Relaxed structures: CdSr2RhO5

Biaxial strain was applied to CdSr2RhO5 in the (001) plane. Positive strain is tensile. Indices refer to the conventional cell of the ordered crystal (Immm). The atoms and the rest of the lattice relaxed, so that the only stress is the imposed one.

CdSr2RhO5 (Immm), -0.75% biaxial strain in the (001) plane, relaxed in r2SCAN (VASP):
{"group": "Immm", "cell": {"a": 3.683, "b": 5.879, "c": 11.679}, "sites": [["Cd", "2a", 0, 0, 0], ["O", "2d", 0, 0.5, 0], ["O", "8l", 0, 0.2484, 0.3788], ["Rh", "2c", 0, 0, 0.5], ["Sr", "4j", 0, 0.5, 0.2143]]}

CdSr2RhO5 (Immm), -0.75% biaxial strain in the (001) plane, relaxed in PBEsol (VASP):
{"group": "Immm", "cell": {"a": 3.673, "b": 5.87, "c": 11.545}, "sites": [["Cd", "2a", 0, 0, 0], ["O", "2d", 0, 0.5, 0], ["O", "8l", 0, 0.2469, 0.3787], ["Rh", "2c", 0, 0, 0.5], ["Sr", "4j", 0, 0.5, 0.2151]]}

CdSr2RhO5 (Immm), -1.5% biaxial strain in the (001) plane, relaxed in r2SCAN (VASP):
{"group": "Immm", "cell": {"a": 3.655, "b": 5.834, "c": 11.726}, "sites": [["Cd", "2a", 0, 0, 0], ["O", "2d", 0, 0.5, 0], ["O", "8l", 0, 0.2497, 0.379], ["Rh", "2c", 0, 0, 0.5], ["Sr", "4j", 0, 0.5, 0.2139]]}

CdSr2RhO5 (Immm), -1.5% biaxial strain in the (001) plane, relaxed in PBEsol (VASP):
{"group": "Immm", "cell": {"a": 3.646, "b": 5.826, "c": 11.594}, "sites": [["Cd", "2a", 0, 0, 0], ["O", "2d", 0, 0.5, 0], ["O", "8l", 0, 0.2484, 0.3789], ["Rh", "2c", 0, 0, 0.5], ["Sr", "4j", 0, 0.5, 0.2147]]}

CdSr2RhO5 (Immm), -2.25% biaxial strain in the (001) plane, relaxed in r2SCAN (VASP):
{"group": "Immm", "cell": {"a": 3.628, "b": 5.79, "c": 11.773}, "sites": [["Cd", "2a", 0, 0, 0], ["O", "2d", 0, 0.5, 0], ["O", "8l", 0, 0.251, 0.3792], ["Rh", "2c", 0, 0, 0.5], ["Sr", "4j", 0, 0.5, 0.2135]]}

CdSr2RhO5 (Immm), -2.25% biaxial strain in the (001) plane, relaxed in PBEsol (VASP):
{"group": "Immm", "cell": {"a": 3.618, "b": 5.782, "c": 11.645}, "sites": [["Cd", "2a", 0, 0, 0], ["O", "2d", 0, 0.5, 0], ["O", "8l", 0, 0.2498, 0.3791], ["Rh", "2c", 0, 0, 0.5], ["Sr", "4j", 0, 0.5, 0.2142]]}

CdSr2RhO5 (Immm), -2.25% biaxial strain in the (001) plane, other dimensions held, relaxed in r2SCAN (VASP):
{"group": "Immm", "cell": {"a": 3.628, "b": 5.79, "c": 11.631}, "sites": [["Cd", "2a", 0, 0, 0], ["O", "2d", 0, 0.5, 0], ["O", "8l", 0, 0.2513, 0.3791], ["Rh", "2c", 0, 0, 0.5], ["Sr", "4j", 0, 0.5, 0.2141]]}

CdSr2RhO5 (Immm), -2.25% biaxial strain in the (001) plane, other dimensions held, relaxed in PBEsol (VASP):
{"group": "Immm", "cell": {"a": 3.618, "b": 5.782, "c": 11.497}, "sites": [["Cd", "2a", 0, 0, 0], ["O", "2d", 0, 0.5, 0], ["O", "8l", 0, 0.2502, 0.379], ["Rh", "2c", 0, 0, 0.5], ["Sr", "4j", 0, 0.5, 0.2148]]}
